Relaxed surfaces of CaAl2O4 (P6322)

Miller indices refer to the conventional cell with roughly a = 5.0 Å, c = 8.4 Å. A slab's termination, or an adsorbate's site, needn't be the most stable one. Unless it was free, the lattice is the bulk crystal's, which may come from another functional.

A (21-30) slab (28 Al, 14 Ca and 56 O atoms), relaxed in r2SCAN+rVV10 with the first 39 atoms held:
98
Lattice="8.4542 0 0 0 13.2791 0 0 0 27.0989" pbc="T T F"
O 0 0.641 11.375
O 4.227 2.177 11.907
Al 0.412 6.64 11.875
O 2.114 6.64 11.875
Al 3.815 6.64 11.875
O 0 11.021 11.86
Al 4.639 3.794 12.423
O 6.341 3.794 12.423
Al 8.042 3.794 12.423
O 0 8.256 12.392
O 4.227 12.692 12.439
O 4.227 9.792 12.924
Ca 2.114 0.949 12.971
Ca 6.341 0.949 12.971
O 0 5.384 13.017
O 0 2.484 13.503
O 4.227 6.92 13.549
Al 0.412 11.382 13.518
O 2.114 11.382 13.518
Al 3.815 11.382 13.518
O 0 12.999 14.035
O 4.227 4.155 14.081
Al 4.639 8.537 14.066
O 6.341 8.537 14.066
Al 8.042 8.537 14.066
O 4.227 1.256 14.566
Ca 2.114 5.691 14.613
Ca 6.341 5.691 14.613
O 0 10.126 14.66
O 0 7.227 15.145
Al 0.412 2.846 15.161
O 2.114 2.846 15.161
Al 3.815 2.846 15.161
O 4.227 11.662 15.192
Al 4.639 0 15.709
O 6.341 0 15.709
Al 8.042 0 15.709
O 0 4.462 15.677
O 4.227 8.898 15.724
O 4.303 12.034 7.743
O 2.017 10.353 7.985
Ca 6.189 0.008 8.363
Al 3.737 10.552 8.43
O 4.708 9.176 8.496
Ca 2.405 12.982 8.572
O 6.196 6.811 8.656
Al 0.501 10.377 8.682
O 7.697 1.532 8.829
O 3.539 6.29 8.916
Al 4.63 7.596 9.12
O 0.076 11.969 9.124
O 3.723 3.301 9.171
Al 7.662 7.396 9.206
Ca 5.251 4.769 9.276
O 8.045 9.067 9.283
O 4.495 0.489 9.76
Ca 2.139 4.889 9.894
O 2.033 1.324 10.072
Al 0.324 1.867 10.131
Al 3.666 1.959 10.224
O 0.09 6.345 10.171
O 3.366 11.121 10.201
O 6.242 11.88 10.669
Al 4.539 12.336 10.756
Al 7.966 12.338 10.775
O 0.414 3.468 10.883
O 4.734 7.846 10.93
O 4.138 5.023 11.328
Ca 6.33 9.528 11.419
Ca 2.204 9.623 11.608
Ca 6.247 10.291 15.884
Ca 1.903 10.536 16.089
O 8.365 1.618 16.287
O 3.396 6.082 16.533
O 1.828 8.447 16.746
O 4.477 3.287 16.755
O 6.153 5.621 16.785
Al 0.277 7.652 16.858
Al 3.419 7.805 16.922
O 0.341 12.137 16.858
Al 4.614 4.969 16.953
O 4.153 0.395 17.341
Al 7.77 4.95 17.275
O 7.655 9.004 17.272
Ca 6.195 1.808 17.623
O 0.232 6.277 17.861
O 3.076 11.069 18.109
Al 3.058 12.771 18.242
O 7.451 3.561 18.251
O 5.824 10.623 18.284
Al 4.291 9.913 18.424
Ca 0.63 2.177 18.473
O 4.092 8.257 18.456
Al 7.435 10.074 18.563
Al 0.187 12.59 18.653
O 7.549 0.617 18.833
O 1.735 0.176 19.003
O 0.002 11.05 19.44

A (11-26) slab (36 Al, 18 Ca and 72 O atoms), relaxed in r2SCAN+rVV10 with the first 42 atoms held:
126
Lattice="8.6932 0 0 0 17.2681 0 0 0 25.3591" pbc="T T F"
O 2.939 1.242 11.234
O 5.754 1.242 11.234
Al 7.244 2.153 11.196
Al 5.795 10.787 11.196
O 0 1.18 11.27
Ca 0 5.174 11.451
O 2.898 5.174 11.451
O 1.449 13.808 11.451
Ca 4.347 13.808 11.451
O 0 9.168 11.632
Al 7.244 8.195 11.706
O 2.939 9.105 11.667
O 5.754 9.105 11.667
Al 5.795 16.829 11.706
Al 1.449 8.598 12.424
Al 2.898 17.233 12.424
O 1.407 16.322 12.463
O 4.347 16.26 12.498
O 7.286 16.322 12.463
Ca 4.347 2.986 12.68
O 7.244 2.986 12.68
Ca 0 11.62 12.68
O 5.795 11.62 12.68
Al 2.898 6.007 12.935
O 1.407 6.917 12.896
O 7.286 6.917 12.896
O 4.347 6.98 12.861
Al 1.449 14.641 12.935
Al 5.795 6.41 13.653
O 0 14.072 13.727
O 2.939 14.134 13.692
O 5.754 14.134 13.692
Al 7.244 15.044 13.653
Ca 0 0.797 13.908
O 2.898 0.797 13.908
O 1.449 9.432 13.908
Ca 4.347 9.432 13.908
O 2.939 4.729 14.125
O 5.754 4.729 14.125
O 0 4.791 14.09
Al 7.244 3.819 14.163
Al 5.795 12.453 14.163
O 2.141 7.326 6.733
O 1.806 15.911 7.675
Al 0.956 6.637 7.78
Ca 5.282 10.307 7.978
O 7.294 11.057 8.002
O 6.163 2.519 8.058
O 8.528 5.313 8.117
Al 3.135 7.806 8.059
O 8.32 7.793 8.094
Al 0.521 16.898 8.124
O 4.644 16.185 8.188
Ca 8.374 3.123 8.277
Al 3.221 15.232 8.307
O 4.789 8.201 8.408
O 6.088 13.652 8.528
O 7.67 16.31 8.53
O 1.06 1.147 8.728
O 5.753 5.604 8.67
Al 7.239 6.519 8.691
Al 6.135 15.357 8.749
O 2.376 9.2 8.872
Ca 4.639 1.26 9.033
Al 5.733 3.922 9.032
O 2.422 6.212 9.004
Al 7.336 12.506 8.988
Ca 0.102 9.78 9.084
O 0.068 13.54 9.185
O 3.048 13.892 9.346
O 4.093 3.525 9.575
Al 2.721 4.612 9.829
Al 1.56 13.049 9.9
O 1.324 3.506 10.036
O 4.462 10.991 10.072
O 7.125 3.615 10.182
Al 2.906 10.156 10.248
O 1.631 11.357 10.297
Al 1.426 1.761 10.403
O 7.181 7.004 10.397
Ca 4.715 7.207 10.458
O 5.93 15.544 10.484
O 7.252 11.596 10.578
Ca 8.432 15.475 10.701
Ca 8.432 7.764 14.658
O 7.252 11.643 14.781
O 5.93 7.695 14.875
Ca 4.715 16.033 14.901
Al 1.426 4.21 14.956
O 7.181 16.235 14.962
O 1.631 11.883 15.063
Al 2.906 13.084 15.111
O 7.125 2.356 15.177
O 1.324 2.465 15.323
O 4.462 12.248 15.287
Al 2.721 1.359 15.53
Al 1.56 10.19 15.459
O 4.093 2.446 15.784
O 3.048 9.347 16.013
O 0.068 9.699 16.174
Al 5.733 2.05 16.327
Ca 4.639 4.711 16.326
Ca 0.102 13.459 16.275
Al 7.336 10.733 16.371
O 2.422 17.028 16.355
O 2.376 14.04 16.487
O 1.06 4.825 16.631
Al 6.135 7.882 16.61
O 5.753 0.367 16.689
Al 7.239 16.721 16.668
O 7.67 6.929 16.829
O 6.088 9.587 16.831
O 4.789 15.038 16.951
Ca 8.374 2.848 17.082
Al 3.221 8.007 17.052
O 8.528 0.659 17.242
Al 0.521 6.342 17.235
O 4.644 7.054 17.171
O 6.163 3.452 17.301
Al 3.135 15.434 17.3
O 8.32 15.446 17.265
O 7.294 12.183 17.357
Ca 5.282 12.932 17.381
Al 0.956 16.603 17.579
O 1.806 7.328 17.684
O 2.141 15.913 18.627

A (11-20) slab (28 Al, 14 Ca and 56 O atoms), relaxed in r2SCAN+rVV10 with the first 36 atoms held:
98
Lattice="8.4542 0 0 0 8.6932 0 0 0 31.8456" pbc="T T F"
Al 0.412 1.449 13.413
O 2.114 1.449 13.413
Al 3.815 1.449 13.413
Ca 2.114 4.347 13.413
Ca 6.341 4.347 13.413
Al 4.639 7.244 13.413
O 6.341 7.244 13.413
Al 8.042 7.244 13.413
O 0 2.939 14.226
O 0 5.754 14.226
O 0 0 14.298
O 4.227 4.347 15.039
O 4.227 1.407 15.11
O 4.227 7.286 15.11
Ca 2.114 0 15.923
Ca 6.341 0 15.923
Al 4.639 2.898 15.923
O 6.341 2.898 15.923
Al 8.042 2.898 15.923
Al 0.412 5.795 15.923
O 2.114 5.795 15.923
Al 3.815 5.795 15.923
O 0 1.407 16.735
O 0 7.286 16.735
O 0 4.347 16.807
O 4.227 0 17.548
O 4.227 2.939 17.62
O 4.227 5.754 17.62
Al 0.412 1.449 18.432
O 2.114 1.449 18.432
Al 3.815 1.449 18.432
Ca 2.114 4.347 18.432
Ca 6.341 4.347 18.432
Al 4.639 7.244 18.432
O 6.341 7.244 18.432
Al 8.042 7.244 18.432
O 1.925 1.961 7.836
O 4.433 2.917 7.819
O 4.021 5.776 7.819
O 6.529 6.732 7.836
O 4.227 0 7.875
Al 3.609 1.505 8.306
Ca 2.642 4.28 8.272
Ca 5.813 4.413 8.272
Al 4.845 7.189 8.306
Al 0.428 1.591 8.469
Al 8.027 7.102 8.469
O 0 0 8.896
O 7.973 2.873 9.105
O 0.482 5.82 9.105
O 3.446 1.582 10.146
O 5.008 7.112 10.146
O 4.227 4.347 10.18
Al 4.444 2.802 10.934
Al 7.831 2.847 10.858
Al 0.624 5.847 10.858
Al 4.01 5.892 10.934
O 6.157 2.433 11.143
O 2.297 6.26 11.143
Ca 2.112 0.027 11.178
Ca 6.342 8.666 11.178
O 0 4.347 11.569
O 0.074 1.427 11.671
O 8.38 7.266 11.671
O 4.227 0 12.522
O 4.11 2.976 12.654
O 4.344 5.717 12.654
O 0.117 2.976 19.191
O 8.337 5.717 19.191
O 0 0 19.324
O 4.153 1.427 20.175
O 4.301 7.266 20.175
O 4.227 4.347 20.276
Ca 2.115 0.027 20.668
O 6.524 2.433 20.702
O 1.93 6.26 20.702
Ca 6.34 8.666 20.668
Al 8.237 2.802 20.912
Al 0.217 5.892 20.912
Al 4.851 2.847 20.988
Al 3.603 5.847 20.988
O 0.781 1.582 21.7
O 0 4.347 21.666
O 7.673 7.112 21.7
O 4.709 2.873 22.741
O 3.745 5.82 22.741
O 4.227 0 22.95
Al 3.8 1.591 23.377
Al 4.655 7.102 23.377
Al 0.618 1.505 23.54
Al 7.837 7.189 23.54
Ca 1.586 4.28 23.574
Ca 6.869 4.413 23.574
O 0 0 23.97
O 2.302 1.961 24.009
O 8.248 2.917 24.027
O 0.206 5.776 24.027
O 6.152 6.732 24.009

A (11-26) slab (56 Al, 28 Ca and 112 O atoms), relaxed in r2SCAN+rVV10 with the first 74 atoms held:
196
Lattice="8.6932 0 0 0 17.2681 0 0 0 31.5021" pbc="T T F"
Ca 4.347 2.986 12.68
O 7.244 2.986 12.68
Ca 0 11.62 12.68
O 5.795 11.62 12.68
Al 2.898 6.007 12.935
O 1.407 6.917 12.896
O 7.286 6.917 12.896
O 4.347 6.98 12.861
Al 1.449 14.641 12.935
Al 5.795 6.41 13.653
O 0 14.072 13.727
O 2.939 14.134 13.692
O 5.754 14.134 13.692
Al 7.244 15.044 13.653
Ca 0 0.797 13.908
O 2.898 0.797 13.908
O 1.449 9.432 13.908
Ca 4.347 9.432 13.908
O 2.939 4.729 14.125
O 5.754 4.729 14.125
O 0 4.791 14.09
Al 7.244 3.819 14.163
Al 5.795 12.453 14.163
Al 1.449 4.222 14.882
O 1.407 11.946 14.92
O 7.286 11.946 14.92
Al 2.898 12.856 14.882
O 4.347 11.883 14.955
Ca 0 7.243 15.137
O 5.795 7.243 15.137
Ca 4.347 15.877 15.137
O 7.244 15.877 15.137
O 4.347 2.603 15.318
Al 2.898 1.631 15.392
O 1.407 2.541 15.353
O 7.286 2.541 15.353
Al 1.449 10.265 15.392
Al 5.795 2.034 16.11
O 2.939 9.758 16.149
O 5.754 9.758 16.149
Al 7.244 10.668 16.11
O 0 9.695 16.184
O 1.449 5.055 16.365
Ca 4.347 5.055 16.365
Ca 0 13.689 16.365
O 2.898 13.689 16.365
O 0 0.415 16.547
O 2.939 0.353 16.582
O 5.754 0.353 16.582
Al 5.795 8.076 16.62
Al 7.244 16.71 16.62
Al 2.898 8.48 17.339
Al 1.449 17.114 17.339
O 4.347 7.507 17.413
O 1.407 7.57 17.378
O 7.286 7.57 17.378
Ca 0 2.867 17.594
O 5.795 2.867 17.594
Ca 4.347 11.501 17.594
O 7.244 11.501 17.594
Al 1.449 5.888 17.849
Al 2.898 14.522 17.849
O 1.407 15.433 17.81
O 7.286 15.433 17.81
O 4.347 15.495 17.775
O 0 5.319 18.641
O 2.939 5.381 18.606
O 5.754 5.381 18.606
Al 7.244 6.292 18.568
Al 5.795 14.926 18.568
O 1.449 0.679 18.823
Ca 4.347 0.679 18.823
Ca 0 9.313 18.823
O 2.898 9.313 18.823
O 2.118 7.592 6.975
Al 0.96 6.725 7.902
O 6.035 2.519 8.007
O 8.562 5.354 7.978
Ca 5.11 10.317 8.07
O 7.121 10.922 8.134
Ca 8.177 3.232 8.196
O 8.29 7.825 8.242
O 1.979 16.115 8.18
Al 0.622 17.104 8.204
Al 3.064 8.007 8.347
O 4.811 16.16 8.426
O 1.024 1.472 8.528
O 5.752 5.58 8.453
O 6.56 13.738 8.522
Al 7.233 6.458 8.64
O 4.745 8.222 8.612
O 7.817 16.433 8.612
Al 3.359 15.286 8.687
O 0.626 12.614 8.831
Al 5.524 3.945 8.906
Al 7.578 12.399 8.946
Al 6.373 15.388 8.86
Ca 4.476 1.28 8.959
Ca 0.192 9.86 8.995
O 2.48 9.56 9.065
O 2.325 6.376 9.237
O 3.845 3.557 9.304
O 3.219 13.916 9.676
Al 2.66 4.713 9.937
Al 1.671 13.057 10.114
O 1.18 3.722 10.217
O 6.847 3.673 10.18
O 4.621 11.125 10.171
Al 1.312 1.963 10.256
O 7.199 6.717 10.401
Al 3.059 10.372 10.535
Ca 4.818 7.219 10.576
O 6.221 15.448 10.629
O 7.476 11.73 10.663
Ca 8.508 16.095 10.913
O 2.688 1.174 11.014
O 8.557 1.262 10.988
O 5.648 1.176 11.116
Al 7.084 2.22 11.136
Al 6.046 10.828 11.146
O 2.011 11.655 11.141
O 1.036 14.209 11.28
O 0.209 9.028 11.392
O 3.333 5.002 11.524
Al 7.476 8.034 11.543
O 6.112 9.106 11.487
Ca 8.324 5.092 11.61
Ca 4.646 13.75 11.552
Al 5.725 16.765 11.681
O 3.144 9.127 11.779
O 4.177 16.248 12.258
Al 2.784 0.026 12.367
Al 1.58 8.604 12.393
O 1.299 16.404 12.701
O 7.146 16.573 12.713
O 2.8 12.994 18.789
O 5.646 13.162 18.801
Al 5.927 3.694 19.109
Al 7.13 12.273 19.135
O 8.524 13.318 19.244
O 7.49 3.172 19.724
Al 1.378 12.802 19.821
Ca 3.977 7.207 19.892
Ca 0.299 15.816 19.95
O 1.765 3.193 20.015
Al 3.129 4.265 19.959
O 7.68 7.296 19.979
O 4.555 3.271 20.11
O 5.382 15.358 20.222
O 6.358 0.643 20.361
Al 1.699 1.471 20.356
Al 2.737 10.078 20.366
O 1.301 11.122 20.386
O 4.21 11.036 20.514
O 7.035 11.125 20.488
Ca 4.162 13.472 20.589
O 3.13 0.568 20.839
Ca 0.472 5.08 20.926
O 1.875 14.119 20.874
Al 7.405 1.927 20.967
O 2.853 5.581 21.101
Al 5.659 10.335 21.246
O 0.275 1.174 21.331
O 2.501 8.625 21.322
O 5.527 8.577 21.285
Al 6.017 16.509 21.388
Al 7.006 7.585 21.565
O 7.565 15.651 21.826
O 8.191 8.741 22.198
O 6.672 5.922 22.265
O 6.826 2.739 22.437
Ca 4.538 2.439 22.507
Ca 0.13 11.019 22.543
Al 1.178 8.354 22.596
Al 2.026 14.179 22.642
Al 3.232 17.167 22.556
O 4.973 16.953 22.671
Al 7.706 14.281 22.815
O 0.398 4.077 22.89
Al 2.886 5.841 22.862
O 3.471 13.134 22.89
O 1.405 6.718 23.049
O 5.371 10.827 22.975
O 2.214 15.828 22.98
O 0.464 13.407 23.076
Al 7.411 4.292 23.155
O 3.943 4.474 23.26
Ca 3.831 9.066 23.306
Al 4.969 12.462 23.298
O 6.326 13.451 23.322
O 2.774 1.377 23.368
Ca 0.764 1.981 23.432
O 4.215 6.944 23.524
O 1.689 9.779 23.495
Al 5.307 5.574 23.6
O 6.465 4.707 24.527

A (21-30) slab (44 Al, 22 Ca and 88 O atoms), relaxed in r2SCAN+rVV10 with the first 55 atoms held:
154
Lattice="8.4542 0 0 0 13.2791 0 0 0 33.6703" pbc="T T F"
O 0 12.999 14.035
O 4.227 4.155 14.081
Al 4.639 8.537 14.066
O 6.341 8.537 14.066
Al 8.042 8.537 14.066
O 4.227 1.256 14.566
Ca 2.114 5.691 14.613
Ca 6.341 5.691 14.613
O 0 10.126 14.66
O 0 7.227 15.145
Al 0.412 2.846 15.161
O 2.114 2.846 15.161
Al 3.815 2.846 15.161
O 4.227 11.662 15.192
Al 4.639 0 15.709
O 6.341 0 15.709
Al 8.042 0 15.709
O 0 4.462 15.677
O 4.227 8.898 15.724
O 4.227 5.998 16.209
O 0 1.59 16.303
Ca 2.114 10.434 16.256
Ca 6.341 10.434 16.256
O 4.227 3.126 16.835
Al 0.412 7.588 16.804
O 2.114 7.588 16.804
Al 3.815 7.588 16.804
O 0 11.969 16.788
O 0 9.205 17.32
O 4.227 0.361 17.367
Al 4.639 4.743 17.351
O 6.341 4.743 17.351
Al 8.042 4.743 17.351
Ca 2.114 1.897 17.899
Ca 6.341 1.897 17.899
O 0 6.332 17.946
O 4.227 10.741 17.852
O 0 3.433 18.431
Al 0.412 12.331 18.447
O 2.114 12.331 18.447
Al 3.815 12.331 18.447
O 4.227 7.868 18.478
O 0 0.668 18.963
O 4.227 5.104 19.01
Al 4.639 9.485 18.994
O 6.341 9.485 18.994
Al 8.042 9.485 18.994
O 4.227 2.204 19.495
Ca 2.114 6.64 19.542
Ca 6.341 6.64 19.542
O 0 11.075 19.589
Al 0.412 3.794 20.09
O 2.114 3.794 20.09
Al 3.815 3.794 20.09
O 0 8.175 20.074
O 3.891 11.907 7.799
Ca 5.903 13.15 8.263
O 6.267 6.621 8.458
O 1.996 9.619 8.528
Al 3.572 10.425 8.66
O 7.952 0.948 8.804
O 3.61 6.224 8.769
O 4.759 9.191 8.829
Ca 2.157 12.999 8.822
Al 4.76 7.482 8.887
Al 0.438 9.973 9.014
Ca 5.129 4.655 9.146
O 3.442 3.248 9.217
O 0.347 11.637 9.397
O 7.703 8.938 9.641
O 4.309 0.533 9.753
Ca 2.069 4.988 9.776
Al 7.198 7.249 9.768
O 6.128 11.849 10.136
Al 0.135 1.679 10.246
O 0.064 6.327 10.349
O 3.36 11.164 10.347
Al 3.581 2.002 10.392
O 1.919 1.301 10.654
O 0.033 3.359 10.714
Al 7.76 12.242 10.696
Al 4.554 12.383 10.736
O 5.53 7.466 10.768
Ca 6.077 9.716 11.185
O 4.137 5.048 11.295
O 2.542 7.343 11.278
O 7.924 0.534 11.472
Ca 2.187 9.626 11.613
Al 4.138 6.742 11.703
O 4.622 2.364 11.797
Al 0.926 6.817 11.78
O 7.993 11.023 11.966
Al 8.196 3.986 12.323
Al 4.858 3.971 12.46
O 4.728 12.547 12.464
O 0.392 8.274 12.55
O 6.544 4.501 12.678
O 0.918 5.302 12.709
Ca 1.54 0.979 12.924
O 4.161 9.786 12.909
Ca 6.216 0.987 13.076
O 2.087 11.503 13.235
O 8.365 2.6 13.483
O 4.17 6.967 13.455
Al 0.336 11.375 13.475
Al 3.831 11.441 13.484
O 4.507 12.598 20.022
O 6.365 1.332 20.436
Al 4.692 0.954 20.608
Al 8.038 1.037 20.599
O 8.295 5.31 20.741
Ca 6.528 11.623 20.681
O 4.244 9.608 20.814
O 0.091 2.545 21.279
O 5.059 6.77 21.385
O 2.26 7.655 21.472
Ca 1.647 11.56 21.49
O 4.363 3.929 21.73
Al 0.603 8.287 21.718
O 8.155 12.957 21.666
Al 3.916 8.038 21.806
O 4.37 1.141 22.318
O 0.537 9.877 22.427
Ca 6.272 2.605 22.516
Al 5.01 5.368 22.473
Al 8.199 5.523 22.515
Ca 2.043 2.751 22.571
Al 4.627 10.341 22.602
O 6.286 10.789 22.639
O 1.845 0.467 22.841
O 8.248 7.233 22.837
O 3.526 11.634 22.816
O 6.627 4.845 22.918
O 4.319 8.799 23.32
Al 3.46 0.002 23.369
Al 0.201 0.089 23.362
O 1.032 4.769 23.534
Al 7.742 10.478 23.641
O 4.041 5.941 23.788
O 7.952 1.593 23.908
O 8.446 11.939 24.227
Al 2.682 5.09 24.44
Ca 6.05 7.549 24.423
O 3.066 3.37 24.567
O 7.424 9.228 24.777
O 3.763 0.538 24.979
Ca 0.669 7.917 24.995
Al 4.154 2.166 25.06
O 5.772 2.641 25.104
Al 7.447 2.494 25.261
Al 0.291 5.113 25.528
O 7.608 6.368 25.461
O 1.85 5.904 25.721
O 8.423 3.536 26.11
